Relaxed crystal structures

Hf4BN3 (Pm-3m), relaxed in PBEsol:
{"group": "Pm-3m", "cell": {"a": 4.565}, "sites": [["Hf", "1a", 0, 0, 0], ["Hf", "3c", 0, 0.5, 0.5], ["B", "1b", 0.5, 0.5, 0.5], ["N", "3d", 0.5, 0, 0]]}
